Relaxed point defects in BaTeSeSr2Be2O3 (R3)

Each is one defect in a periodic cell, named by the atoms that it adds and removes. Nearby atoms may have rearranged, and its site needn't be the most stable one. Unless it was free, the lattice is the bulk crystal's, which may come from another functional.

Te in place of one Sr atom (Ba6Be12O18Se6Sr11Te7, charge -1, atomic moments summing to 0.6 μB), relaxed in r2SCAN:
60
Lattice="4.8449 -8.3916 0 2.4224 1.3986 11.1073 -9.6897 -8.3916 0" pbc="T T T"
Ba -9.597 -8.425 0.048
Ba -2.605 -12.666 0.159
Ba -4.907 -8.438 0.172
Te -0.117 -11.184 1.959
Te 2.515 -6.959 1.985
Te 0.048 -2.937 2.01
Te -2.392 -6.966 2.092
Te -4.963 -11.18 2.179
Te -7.235 -6.99 2.257
Sr 2.458 -9.814 3.904
Sr -2.458 -9.761 3.98
Sr 0.116 -5.751 4.019
Sr -4.87 -13.949 4.071
Sr -7.461 -9.803 4.143
Sr -4.731 -5.449 4.119
O 1.439 -11.574 5.171
O 1.446 -8.102 5.244
O -0.375 -1.382 5.22
Be 0.021 -11.198 5.604
O -0.602 -9.79 5.635
Be 0.024 -8.388 5.649
Be 2.427 -7.018 5.634
Be 0.017 -2.793 5.634
O -3.329 -11.299 5.75
Be 4.871 -8.4 5.72
O 3.95 -7.172 5.738
Be -2.411 -4.22 5.656
O -0.888 -4.036 5.669
O -3.067 -13.957 5.793
Be -2.449 -12.557 5.849
Be -4.861 -11.153 5.762
O -5.516 -9.761 5.789
Be -4.848 -8.37 5.847
O -3.31 -8.266 5.79
O -5.705 -7.086 5.826
Be -2.418 -7.017 5.838
Be -7.236 -6.948 5.787
O 1.835 -5.599 5.835
O -0.928 -12.394 5.867
O -0.896 -7.161 5.858
O -3.02 -5.616 5.948
O 3.971 -4.032 5.851
O 1.554 0.211 5.918
Be 2.449 -4.198 5.954
O 1.52 -2.979 5.965
Sr -2.29 -9.838 7.48
Sr 4.851 -5.712 7.535
Sr -0.014 -5.486 7.457
Sr -4.866 -5.549 7.585
Sr 2.448 -1.355 7.61
Te 1.461 -10.355 8.407
Se 2.417 -4.221 9.236
Se -2.444 -12.613 9.259
Se -4.742 -8.385 9.25
Se -0.112 -8.245 9.286
Se 5.07 -8.307 9.357
Se -2.41 -4.359 9.361
Ba 2.51 -7.027 11.023
Ba 4.838 -2.824 11.031
Ba -0.015 -2.725 11.047

Te in place of one Sr atom (Ba6Be12O18Se6Sr11Te7, charge -3, atomic moments summing to 0.6 μB), loosely relaxed in r2SCAN:
60
Lattice="4.8449 -8.3916 0 2.4224 1.3986 11.1073 -9.6897 -8.3916 0" pbc="T T T"
Ba -9.442 -8.305 0.141
Ba -4.908 -8.484 0.231
Te -0.086 -11.153 2.009
Te 2.492 -6.983 1.965
Te 0.048 -2.931 1.961
Te -2.367 -6.99 2.136
Te -4.895 -11.269 2.179
Te -7.212 -6.865 2.296
Sr 2.434 -9.804 3.894
Sr -2.461 -9.789 4.007
Sr -4.885 -13.963 4.054
Sr -7.491 -9.803 4.129
Sr 0.124 -5.787 4.056
Sr -4.738 -5.425 4.102
O -0.338 -1.378 5.094
O 1.402 -11.573 5.15
O 1.39 -8.059 5.178
Be 0.004 -11.199 5.616
Be -2.439 -4.203 5.641
O -0.915 -4.043 5.596
Be -0.021 -2.785 5.622
O -0.611 -9.794 5.695
Be 0.005 -8.386 5.691
Be 4.838 -8.406 5.683
O 3.91 -7.183 5.733
Be 2.379 -7.022 5.677
O -3.093 -13.946 5.823
O -3.361 -11.291 5.796
Be -4.898 -11.156 5.774
O -5.565 -9.768 5.791
Be -4.898 -8.38 5.822
O -3.36 -8.254 5.764
O -5.743 -7.093 5.797
Be -2.452 -7.012 5.813
Be -7.271 -6.944 5.778
O 3.93 -4.039 5.845
Be -2.467 -12.544 5.896
O -0.942 -12.399 5.88
O -0.939 -7.172 5.886
O -3.043 -5.61 5.928
O 1.787 -5.613 5.942
O 1.515 0.218 5.914
Be 2.402 -4.21 5.995
O 1.488 -2.983 5.952
Sr -2.338 -9.727 7.508
Sr 4.823 -5.674 7.533
Sr -4.876 -5.62 7.597
Sr -0.188 -5.46 7.557
Sr 2.35 -1.367 7.634
Te 3.034 -10.051 8.404
Se -2.374 -12.516 9.214
Se -4.827 -8.464 9.233
Se 2.427 -4.234 9.234
Se -0.303 -8.165 9.325
Se 5.301 -8.027 9.443
Se -2.632 -4.653 9.443
Ba 2.457 -7.182 10.812
Ba 0.14 -11.046 10.852
Ba -4.819 -11.246 11.046
Ba -0.054 -2.804 11.022

Te in place of one Be atom (Ba6Be11O18Se6Sr12Te7, charge +2), loosely relaxed in r2SCAN:
60
Lattice="4.8449 -8.3916 0 2.4224 1.3986 11.1073 -9.6897 -8.3916 0" pbc="T T T"
Ba -4.842 -16.751 0.049
Ba -4.83 -8.401 0.009
Ba -0.008 -8.385 0.009
Ba -2.41 -4.181 0.001
Ba 2.396 -4.24 0.045
Te -4.821 -11.204 2.059
Te -0.006 -11.174 2.113
Te -7.233 -6.972 2.074
Te -2.428 -6.994 2.08
Te 2.406 -7.01 2.102
Te -0.012 -2.795 2.073
Sr -7.247 -9.821 3.948
Sr -4.822 -5.593 3.937
Sr -4.855 -14.007 3.971
Sr -2.467 -9.785 3.956
Sr 2.44 -9.769 3.953
Sr 0.017 -5.572 3.957
Be -7.282 -7.008 5.632
O -3.073 -14.006 5.731
Be -4.829 -11.215 5.686
Be -4.868 -8.395 5.697
Be 4.877 -8.408 5.723
O -5.754 -7.153 5.661
O -0.91 -7.096 5.726
Be 2.414 -7.012 5.693
Be -2.433 -6.946 5.695
O 1.802 -5.613 5.724
O -0.875 -4.053 5.73
O 3.978 -4.068 5.727
O 1.552 -2.968 5.717
Be 0.031 -2.815 5.653
O -0.602 -1.416 5.701
O 1.545 0.128 5.678
O -3.283 -11.329 5.78
O -5.441 -9.807 5.762
O 1.51 -8.271 5.79
O -3.343 -8.187 5.759
O 3.936 -7.197 5.786
O -3.101 -5.555 5.796
Be 2.447 -4.216 5.766
Be -2.498 -12.624 5.883
O -0.885 -12.528 5.864
O 1.611 -11.266 5.863
O -0.743 -9.731 5.864
Be -0.006 -8.292 5.895
Be -2.358 -4.234 5.903
Te 0 -11.167 6.838
Sr 0.057 -5.554 7.501
Sr 4.823 -5.616 7.505
Sr 2.404 -1.425 7.475
Sr -2.828 -9.678 7.613
Sr 2.757 -9.517 7.594
Sr -4.835 -5.993 7.594
Se -2.364 -12.557 9.072
Se -0.02 -8.439 9.071
Se -2.469 -4.163 9.064
Se 2.423 -4.207 9.223
Se 4.95 -8.328 9.292
Se -4.946 -8.439 9.356
Ba 0.01 -11.179 11.069

Te in place of one Be atom (Ba6Be11O18Se6Sr12Te7, charge +1, atomic moments summing to 0.6 μB), loosely relaxed in r2SCAN:
60
Lattice="4.8449 -8.3916 0 2.4224 1.3986 11.1073 -9.6897 -8.3916 0" pbc="T T T"
Ba -4.819 -8.39 0.025
Ba 2.381 -4.251 0.044
Ba 4.8 -8.368 0.061
Te -0.032 -11.204 2.034
Te -4.824 -11.213 2.067
Te -7.241 -6.98 2.08
Te -2.412 -6.992 2.099
Te 2.376 -7.023 2.116
Te -0.033 -2.775 2.109
Sr -2.419 -9.787 3.939
Sr -4.861 -14.008 3.962
Sr -7.244 -9.804 3.96
Sr 2.334 -9.791 4.012
Sr -4.798 -5.54 3.974
Sr 0.019 -5.54 3.972
O -0.593 -9.686 5.605
Be -7.273 -7.008 5.648
O -3.088 -14.016 5.725
O -3.271 -11.342 5.749
Be -4.815 -11.209 5.674
Be -4.847 -8.38 5.705
Be 4.875 -8.395 5.735
O -3.318 -8.191 5.748
O -5.742 -7.147 5.68
O -0.872 -7.07 5.714
Be -2.398 -6.953 5.687
Be 2.452 -6.981 5.718
O 1.816 -5.589 5.733
O 3.98 -4.049 5.729
O 1.549 -2.949 5.72
Be 0.021 -2.794 5.664
O -0.612 -1.397 5.702
O 1.554 0.123 5.705
O 1.556 -11.302 5.804
O -5.419 -9.797 5.78
Be 0.046 -8.269 5.816
O 3.975 -7.153 5.755
O -3.066 -5.571 5.798
Be 2.45 -4.193 5.776
O -0.881 -4.031 5.764
Be -2.482 -12.643 5.866
O -0.893 -12.592 5.898
O 1.565 -8.227 5.851
Be -2.394 -4.199 5.876
Te -0.167 -11.086 6.87
Sr 0.046 -5.566 7.514
Sr 4.823 -5.622 7.514
Sr 2.407 -1.413 7.492
Sr -2.873 -9.706 7.609
Sr 2.687 -9.678 7.579
Sr -4.776 -5.914 7.586
Se -0.058 -8.447 9.071
Se -2.439 -12.631 9.165
Se -2.363 -4.246 9.188
Se 2.432 -4.202 9.205
Se 4.912 -8.366 9.259
Se -4.964 -8.425 9.359
Ba 0.005 -11.227 11.023
Ba 2.402 -6.996 11.084
Ba 0.014 -2.81 11.104

Ba in place of one O atom (Ba7Be12O17Se6Sr12Te6, charge +2), loosely relaxed in r2SCAN:
60
Lattice="4.8449 -8.3916 0 2.4224 1.3986 11.1073 -9.6897 -8.3916 0" pbc="T T T"
Te -2.574 -7.123 1.996
Te 2.329 -7.038 2.031
Te -7.24 -6.927 1.982
Te -4.828 -11.237 2.103
Te 0.029 -11.189 2.105
Te -0.069 -2.732 2.084
Ba 2.326 -4.236 3.658
Sr -2.394 -9.842 4.042
Sr -7.095 -9.359 4.024
Sr -0.54 -5.767 3.956
Sr -4.854 -5.588 3.975
Sr -4.532 -14.182 4.132
Sr 2.424 -9.731 4.093
Be 0.045 -11.2 5.74
O -5.722 -7.222 5.705
O 3.936 -7.174 5.746
O -3.025 -5.625 5.672
O -0.867 -4.112 5.733
O -0.854 -12.442 5.781
O -3.306 -11.369 5.786
O 1.57 -11.344 5.801
Be -4.838 -11.247 5.797
O -5.498 -9.853 5.803
O -0.588 -9.806 5.775
O -3.316 -8.306 5.842
O -0.938 -7.197 5.829
Be -2.466 -7.054 5.791
Be 2.418 -6.915 5.828
Be -2.405 -4.209 5.825
Be 0.03 -2.865 5.805
O 1.504 0.208 5.806
O -2.965 -13.996 5.935
Be -2.374 -12.575 5.909
Be -4.828 -8.465 5.883
Be 0.013 -8.403 5.887
Be 4.821 -8.426 5.871
O 1.529 -8.165 5.873
Be -7.214 -6.993 5.853
O 3.973 -4.134 5.869
O 1.562 -3.089 5.926
O -0.585 -1.454 5.851
Be 2.494 -4.282 6.399
Sr -2.373 -9.828 7.542
Sr -4.825 -5.602 7.499
Sr 2.418 -9.793 7.574
Sr -0.05 -5.665 7.558
Sr 4.883 -5.709 7.602
Sr 2.363 -1.384 7.561
Se 2.434 -4.204 9.02
Se -2.403 -12.597 9.213
Se -4.898 -8.407 9.158
Se -0.025 -8.428 9.226
Se -2.426 -4.233 9.182
Se 4.843 -8.425 9.253
Ba -4.855 -11.193 10.846
Ba -2.49 -7.06 10.982
Ba -2.441 -15.362 11.06
Ba 0.032 -11.158 11.054
Ba 2.371 -7.06 11.062
Ba -0.05 -2.834 11.069

Ba in place of one O atom (Ba7Be12O17Se6Sr12Te6, charge +4), loosely relaxed in r2SCAN:
60
Lattice="4.8449 -8.3916 0 2.4224 1.3986 11.1073 -9.6897 -8.3916 0" pbc="T T T"
Ba -0.088 -8.474 0.02
Ba 4.816 -8.34 0.035
Te -2.701 -7.187 1.928
Te -7.24 -6.84 1.915
Te -0.043 -2.831 1.962
Te -4.923 -11.23 2.124
Te -0.019 -11.231 2.068
Te 2.292 -7.048 2.503
Sr -0.758 -5.718 3.802
Ba 2.251 -4.067 3.919
Sr 2.438 -10.107 3.97
Sr -2.393 -9.864 4.035
Sr -6.861 -9.16 3.974
Sr -4.862 -5.569 3.969
Sr -4.439 -14.013 4.053
Be 2.631 -7.421 5.162
O -5.71 -7.267 5.638
O 4.008 -7.12 5.597
O 1.546 -8.229 5.691
O -0.88 -7.176 5.723
O -2.992 -5.648 5.651
O -0.857 -4.09 5.671
O -0.852 -12.453 5.809
O -3.321 -11.407 5.764
O 1.562 -11.381 5.827
Be 0.037 -11.212 5.767
O -0.593 -9.819 5.774
Be 0.019 -8.423 5.761
Be 4.866 -8.419 5.768
Be -2.427 -7.078 5.771
Be -7.195 -6.995 5.823
O -0.606 -1.418 5.813
O 1.536 0.196 5.794
O -2.942 -14.01 5.928
Be -2.363 -12.588 5.927
Be -4.83 -11.246 5.883
O -5.5 -9.869 5.903
Be -4.797 -8.484 5.945
O -3.285 -8.321 5.886
Be -2.404 -4.234 5.86
Be -0.01 -2.825 5.917
O 3.922 -4.128 6.026
O 1.487 -3.117 6.239
Be 2.664 -3.841 6.837
Sr 2.373 -9.742 7.548
Sr -4.822 -5.621 7.5
Sr -2.354 -9.859 7.556
Sr 4.96 -5.785 7.608
Sr -0.141 -5.659 7.554
Sr 2.32 -1.149 7.676
Se 2.474 -4.296 8.999
Se -2.437 -4.226 9.099
Se -2.43 -12.629 9.229
Se -4.942 -8.39 9.198
Se -0.019 -8.358 9.189
Se 4.78 -8.388 9.316
Ba -4.833 -11.18 10.895
Ba -2.533 -7.046 10.936
Ba -0.002 -11.13 10.99
Ba -0.135 -2.857 11.024

Ba in place of one O atom (Ba7Be12O17Se6Sr12Te6, charge +3, atomic moments summing to 0.4 μB), loosely relaxed in r2SCAN:
60
Lattice="4.8449 -8.3916 0 2.4224 1.3986 11.1073 -9.6897 -8.3916 0" pbc="T T T"
Te -2.643 -7.167 1.936
Te -7.215 -6.858 1.911
Te -4.893 -11.276 2.144
Te 0.026 -11.199 2.08
Te -0.006 -2.76 2.053
Te 2.31 -6.972 2.189
Sr -0.625 -5.786 3.834
Sr -6.951 -9.248 3.915
Sr -4.849 -5.571 3.943
Ba 2.275 -4.168 3.94
Sr -4.504 -14.157 4.033
Sr -2.401 -9.867 4.03
Sr 2.436 -9.872 4.023
O -5.728 -7.247 5.634
Be 2.462 -7.132 5.635
O -3.007 -5.645 5.644
Be 0.035 -11.222 5.732
O 3.955 -7.146 5.699
O -0.857 -4.107 5.651
O 1.505 0.204 5.727
O -0.86 -12.465 5.764
O -3.32 -11.384 5.789
O 1.562 -11.374 5.783
O -5.516 -9.858 5.82
O -0.615 -9.838 5.778
Be -0.002 -8.443 5.829
Be 4.828 -8.426 5.811
O -3.31 -8.318 5.849
O 1.525 -8.266 5.794
O -0.912 -7.206 5.755
Be -2.448 -7.075 5.759
Be -7.216 -6.991 5.781
Be -2.402 -4.228 5.79
O -2.973 -14.004 5.885
Be -2.378 -12.585 5.894
Be -4.836 -11.237 5.861
Be -4.821 -8.475 5.882
Be -0.009 -2.845 5.903
O -0.608 -1.438 5.854
O 3.935 -4.104 6.048
O 1.482 -3.119 6.24
Be 2.616 -3.947 6.815
Sr -0.087 -5.655 7.508
Sr -4.814 -5.615 7.481
Sr -2.375 -9.844 7.554
Sr 2.384 -9.814 7.575
Sr 4.976 -5.75 7.621
Sr 2.346 -1.178 7.612
Se 2.475 -4.274 9.03
Se -2.404 -4.233 9.145
Se -2.399 -12.611 9.22
Se -4.91 -8.395 9.178
Se -0.01 -8.369 9.192
Se 4.808 -8.414 9.284
Ba -4.819 -11.195 10.929
Ba -2.497 -7.057 10.945
Ba 0.031 -11.136 11.01
Ba -2.45 -15.335 11.095
Ba 2.378 -7.074 11.09
Ba -0.08 -2.834 11.058

Ba in place of one Se atom (Ba7Be12O18Se5Sr12Te6, charge +4), loosely relaxed in r2SCAN:
60
Lattice="4.8449 -8.3916 0 2.4224 1.3986 11.1073 -9.6897 -8.3916 0" pbc="T T T"
Ba -9.382 -8.189 0.053
Ba -0.266 -7.896 0.285
Ba -2.315 -4.543 0.321
Te 0.055 -10.998 1.685
Te 2.512 -6.897 1.95
Te -4.811 -11.101 2.033
Te -0.012 -2.691 1.988
Te -7.148 -6.904 2.077
Te -2.463 -7.001 2.353
Sr 2.309 -9.726 3.585
Sr -4.77 -13.86 3.829
Sr -7.303 -9.753 3.945
Sr -2.431 -9.846 3.956
Sr -4.858 -5.575 3.995
Sr 0.205 -5.484 4.093
O 1.454 -11.536 5.087
Be -0.047 -11.269 5.361
Be -2.421 -4.281 5.52
O -0.947 -12.451 5.626
Be -4.84 -11.159 5.559
O -5.472 -9.775 5.616
O 1.659 -8.293 5.556
O 3.946 -4.015 5.605
O -3.13 -13.997 5.694
Be -2.461 -12.612 5.741
O -3.332 -11.347 5.735
O -0.481 -9.828 5.679
Be -4.827 -8.378 5.715
Be 0.098 -8.377 5.654
O -3.285 -8.27 5.699
O -5.793 -7.169 5.72
O -0.816 -7.151 5.721
Be -7.334 -7.006 5.721
Be -2.366 -7.033 5.659
O 1.508 -3.006 5.698
O -3.022 -5.649 5.771
Be 2.439 -4.228 5.797
O -0.961 -3.919 5.798
O 1.911 -5.668 5.94
O 1.408 0.157 5.883
Be 2.467 -7.096 6.129
Be 0.041 -2.799 6.094
Be 4.846 -8.466 6.427
O 3.815 -7.401 6.924
O -0.369 -1.518 6.922
Sr 1.923 -10.252 7
Sr -2.357 -9.79 7.427
Sr -4.864 -5.647 7.447
Sr 2.604 -1.486 7.388
Sr -0.061 -5.555 7.545
Sr 4.871 -5.217 7.469
Se 0.426 -8.33 9.13
Se -2.366 -12.562 9.152
Ba 3.677 -8.894 9.231
Se -4.781 -8.324 9.158
Se 2.401 -4.054 9.232
Se -2.29 -3.937 9.273
Ba -4.781 -11.061 11.03
Ba -0.014 -11.129 11.026
Ba -2.397 -6.957 11.066

Ba in place of one Se atom (Ba7Be12O18Se5Sr12Te6, charge -2), relaxed in r2SCAN:
60
Lattice="4.8449 -8.3916 0 2.4224 1.3986 11.1073 -9.6897 -8.3916 0" pbc="T T T"
Ba 2.438 -9.752 0.024
Te -4.859 -11.246 2.046
Te -0.012 -2.784 2.033
Te 0.045 -11.147 2.083
Te 2.423 -7.015 2.068
Te -7.181 -6.904 2.127
Te -2.528 -7.046 2.217
Sr -4.844 -13.992 4.005
Sr -7.26 -9.795 3.972
Sr -2.426 -9.833 3.973
Sr 0.007 -5.567 3.961
Sr -4.846 -5.547 4.004
Sr 2.427 -9.778 4.061
O -3.324 -11.344 5.736
Be -4.852 -11.195 5.697
Be 0.002 -11.178 5.722
O -5.475 -9.791 5.71
O -0.633 -9.783 5.714
O -3.308 -8.248 5.718
O -5.733 -7.143 5.74
O -0.887 -7.133 5.701
Be -7.263 -6.997 5.701
Be -2.42 -6.996 5.673
Be 2.425 -6.983 5.729
O -3.052 -5.594 5.745
O 1.776 -5.59 5.714
O 3.951 -4.053 5.731
O -0.892 -4.04 5.74
O 1.53 -2.94 5.709
Be 0.004 -2.789 5.725
O 1.532 0.146 5.696
O -3.047 -13.989 5.761
Be -2.423 -12.586 5.814
O -0.894 -12.426 5.755
O 1.528 -11.335 5.785
Be -4.836 -8.393 5.777
Be -0.001 -8.385 5.795
Be 4.849 -8.387 5.824
O 1.531 -8.234 5.798
O 3.954 -7.136 5.755
Be -2.421 -4.193 5.824
Be 2.42 -4.193 5.796
O -0.64 -1.394 5.782
Sr -2.409 -9.776 7.505
Sr -4.847 -5.611 7.51
Sr -0.015 -5.614 7.498
Sr 4.864 -5.596 7.549
Sr 2.419 -1.375 7.521
Sr 2.433 -9.781 7.602
Se -4.729 -8.427 9.131
Se -0.138 -8.388 9.123
Se -2.503 -4.328 9.143
Se 2.405 -4.201 9.061
Se -2.329 -12.454 9.152
Ba 0.127 -11.106 11.034
Ba -6.877 -6.778 11.01
Ba 2.05 -6.82 11.018
Ba -0.03 -3.19 11.003
Ba 4.789 -2.868 10.992
Ba -2.429 -7.018 11.062

Ba in place of one Se atom (Ba7Be12O18Se5Sr12Te6, charge -4), relaxed in r2SCAN:
60
Lattice="4.8449 -8.3916 0 2.4224 1.3986 11.1073 -9.6897 -8.3916 0" pbc="T T T"
Ba 4.828 -8.406 0.044
Ba -0.044 -8.348 0.067
Ba -2.422 -4.289 0.082
Te -4.823 -11.192 2.066
Te -7.212 -6.988 2.079
Te -0.062 -11.223 2.183
Te -2.454 -7.009 2.23
Te 2.405 -6.908 2.154
Te 0.02 -2.854 2.156
Sr -7.276 -9.83 3.949
Sr 2.402 -9.767 3.923
Sr -4.808 -13.995 3.957
Sr -2.436 -9.785 4.002
Sr -4.865 -5.577 4.051
Sr 0.016 -5.572 4.06
Be -4.834 -11.183 5.643
O -0.677 -1.384 5.645
O 1.532 0.118 5.629
O -3.039 -13.987 5.716
O 1.523 -11.348 5.686
Be -0.003 -11.186 5.702
O -5.45 -9.783 5.66
O 1.534 -8.234 5.734
O 3.981 -7.111 5.706
Be -7.282 -7.018 5.742
O 3.946 -4.024 5.659
O 1.52 -2.941 5.743
Be -2.414 -12.591 5.815
O -0.889 -12.433 5.828
O -3.313 -11.344 5.765
O -0.628 -9.779 5.768
Be -4.825 -8.386 5.798
Be 0.008 -8.37 5.839
Be 4.842 -8.392 5.759
O -3.296 -8.244 5.792
O -5.743 -7.157 5.799
O -0.886 -7.118 5.83
Be -2.416 -6.981 5.767
Be 2.448 -6.988 5.769
O -3.082 -5.599 5.807
O 1.796 -5.588 5.822
Be -2.43 -4.206 5.83
Be 2.417 -4.184 5.79
O -0.901 -4.043 5.832
Be -0.017 -2.772 5.761
Sr 2.343 -9.873 7.497
Sr 4.846 -5.447 7.525
Sr 2.543 -1.41 7.524
Sr -2.395 -9.793 7.564
Sr -4.916 -5.641 7.6
Sr 0.072 -5.532 7.626
Se -2.378 -12.477 9.243
Se -4.696 -8.415 9.217
Se -0.078 -8.405 9.201
Se -2.516 -4.29 9.199
Se 2.466 -4.153 9.184
Ba 4.789 -8.431 9.405
Ba 0.075 -11.161 11.066
Ba -2.367 -6.992 11.084
Ba 4.776 -2.818 11.065

Ba in place of one Se atom (Ba7Be12O18Se5Sr12Te6, charge +1, atomic moments summing to 0.9 μB), loosely relaxed in r2SCAN:
60
Lattice="4.8449 -8.3916 0 2.4224 1.3986 11.1073 -9.6897 -8.3916 0" pbc="T T T"
Te 0.084 -11.133 2.001
Te 2.43 -7.046 1.995
Te -0.028 -2.755 1.979
Te -4.863 -11.245 2.078
Te -7.163 -6.887 2.148
Te -2.533 -7.068 2.203
Sr -4.859 -14.006 4.026
Sr -2.411 -9.854 3.994
Sr -7.267 -9.768 3.982
Sr 0.019 -5.57 3.953
Sr -4.844 -5.539 4.011
Sr 2.459 -9.789 4.08
Be -2.414 -7.002 5.649
O -0.902 -12.424 5.725
Be -4.847 -11.186 5.686
Be -0.004 -11.184 5.713
O -5.471 -9.786 5.7
O -0.622 -9.786 5.731
O -3.303 -8.25 5.707
O -5.73 -7.139 5.728
O -0.881 -7.138 5.664
Be -7.259 -6.994 5.72
Be 2.428 -6.987 5.744
O -3.04 -5.6 5.731
O 1.789 -5.592 5.682
O -0.894 -4.031 5.695
O 1.528 -2.937 5.696
Be 0.004 -2.785 5.731
O -3.057 -13.992 5.767
Be -2.426 -12.592 5.807
O -3.325 -11.35 5.759
O 1.522 -11.348 5.769
Be -4.831 -8.386 5.754
Be 0.006 -8.385 5.767
O 1.539 -8.238 5.789
O 3.958 -7.134 5.83
Be -2.418 -4.2 5.786
Be 2.415 -4.191 5.767
O 3.945 -4.037 5.755
O 1.534 0.145 5.788
Be 4.852 -8.384 5.861
O -0.635 -1.391 5.869
Sr -0.028 -5.611 7.429
Sr -2.421 -9.768 7.489
Sr 2.351 -9.825 7.543
Sr -4.823 -5.599 7.474
Sr 4.864 -5.511 7.514
Sr 2.483 -1.44 7.472
Se 2.373 -4.215 9.139
Se -2.344 -12.483 9.178
Se -4.796 -8.404 9.167
Se -0.098 -8.368 9.167
Se -2.478 -4.303 9.185
Ba 4.888 -8.371 11.048
Ba 4.822 -2.828 11.018
Ba 0.054 -11.116 11.054
Ba -2.473 -7.062 11.072
Ba 2.016 -6.808 11.068
Ba -6.811 -6.697 11.057
Ba -0.076 -3.264 11.067

Ba in place of one Se atom (Ba7Be12O18Se5Sr12Te6, charge -1, atomic moments summing to 0.4 μB), loosely relaxed in r2SCAN:
60
Lattice="4.8449 -8.3916 0 2.4224 1.3986 11.1073 -9.6897 -8.3916 0" pbc="T T T"
Ba 2.436 -9.753 0.002
Te -4.855 -11.25 2.048
Te 2.431 -7.027 2.038
Te -0.018 -2.766 2.015
Te 0.062 -11.14 2.079
Te -7.16 -6.894 2.13
Te -2.536 -7.052 2.211
Sr -4.84 -13.988 4.007
Sr -7.25 -9.796 3.972
Sr -2.429 -9.83 3.996
Sr 0.006 -5.569 3.951
Sr -4.839 -5.549 4.019
Sr 2.433 -9.779 4.084
O -3.323 -11.345 5.745
Be -4.851 -11.196 5.704
Be 0.002 -11.18 5.73
O -5.477 -9.793 5.721
O -0.633 -9.784 5.727
O -3.309 -8.247 5.718
O -5.734 -7.146 5.74
O -0.888 -7.137 5.679
Be -7.264 -6.996 5.7
Be -2.421 -6.997 5.67
Be 2.426 -6.983 5.726
O -3.052 -5.596 5.75
O 1.782 -5.589 5.699
O 3.955 -4.056 5.749
O -0.892 -4.04 5.723
O 1.535 -2.938 5.713
Be 0.008 -2.79 5.721
O 1.529 0.147 5.684
O -3.049 -13.988 5.756
Be -2.424 -12.587 5.818
O -0.896 -12.426 5.762
O 1.528 -11.338 5.787
Be -4.837 -8.395 5.773
Be 0 -8.387 5.787
Be 4.849 -8.387 5.811
O 1.531 -8.231 5.797
O 3.955 -7.136 5.753
Be -2.421 -4.195 5.819
Be 2.425 -4.192 5.791
O -0.633 -1.395 5.798
Sr -0.028 -5.621 7.449
Sr -2.418 -9.772 7.494
Sr -4.847 -5.619 7.508
Sr 2.417 -1.36 7.511
Sr 2.423 -9.783 7.578
Sr 4.871 -5.611 7.552
Se -0.134 -8.368 9.142
Se 2.388 -4.201 9.083
Se -2.339 -12.449 9.177
Se -4.747 -8.432 9.17
Se -2.493 -4.348 9.164
Ba 0.123 -11.099 11.017
Ba 2.047 -6.826 11.007
Ba -6.865 -6.74 11.024
Ba -0.052 -3.2 11.012
Ba 4.797 -2.846 11.003
Ba -2.441 -7.044 11.063

Ba in place of one Se atom (Ba7Be12O18Se5Sr12Te6, charge -3, atomic moments summing to 0.4 μB), loosely relaxed in r2SCAN:
60
Lattice="4.8449 -8.3916 0 2.4224 1.3986 11.1073 -9.6897 -8.3916 0" pbc="T T T"
Ba -9.603 -8.344 0.03
Ba -0.103 -8.31 0.05
Ba -2.434 -4.324 0.074
Te -4.832 -11.213 2.077
Te -7.218 -6.965 2.081
Te 2.411 -6.954 2.134
Te 0.026 -2.831 2.147
Te -0.033 -11.198 2.2
Te -2.464 -7.033 2.205
Sr -7.275 -9.828 3.948
Sr -4.824 -13.993 3.967
Sr -2.433 -9.778 4.009
Sr 2.422 -9.771 3.962
Sr -4.856 -5.566 4.038
Sr 0.019 -5.574 4.04
Be -4.833 -11.186 5.65
O -3.045 -13.99 5.727
O 1.522 -11.353 5.704
Be -0.004 -11.191 5.7
O -5.449 -9.786 5.67
O 1.531 -8.233 5.739
O 3.979 -7.116 5.7
Be -7.283 -7.016 5.745
Be -2.416 -6.984 5.748
O 3.945 -4.023 5.679
O 1.521 -2.936 5.744
O -0.675 -1.385 5.719
O 1.529 0.116 5.652
Be -2.417 -12.594 5.822
O -0.892 -12.439 5.811
O -3.314 -11.347 5.769
O -0.625 -9.783 5.779
Be -4.825 -8.387 5.788
Be 0.006 -8.374 5.821
Be 4.841 -8.39 5.765
O -3.298 -8.242 5.775
O -5.743 -7.159 5.784
O -0.885 -7.122 5.794
Be 2.446 -6.989 5.762
O -3.077 -5.601 5.79
O 1.796 -5.586 5.795
Be -2.427 -4.209 5.827
Be 2.415 -4.182 5.792
O -0.898 -4.045 5.816
Be -0.014 -2.776 5.766
Sr 2.311 -9.862 7.508
Sr -2.389 -9.779 7.549
Sr 4.837 -5.469 7.533
Sr 2.538 -1.41 7.513
Sr -4.901 -5.636 7.587
Sr 0.051 -5.559 7.587
Se -2.338 -12.445 9.229
Se -4.708 -8.42 9.206
Se -0.106 -8.366 9.212
Se -2.515 -4.332 9.202
Se 2.433 -4.146 9.179
Ba 4.817 -8.44 9.545
Ba 0.106 -11.125 11.061
Ba -2.412 -7.01 11.084
Ba 4.78 -2.848 11.052
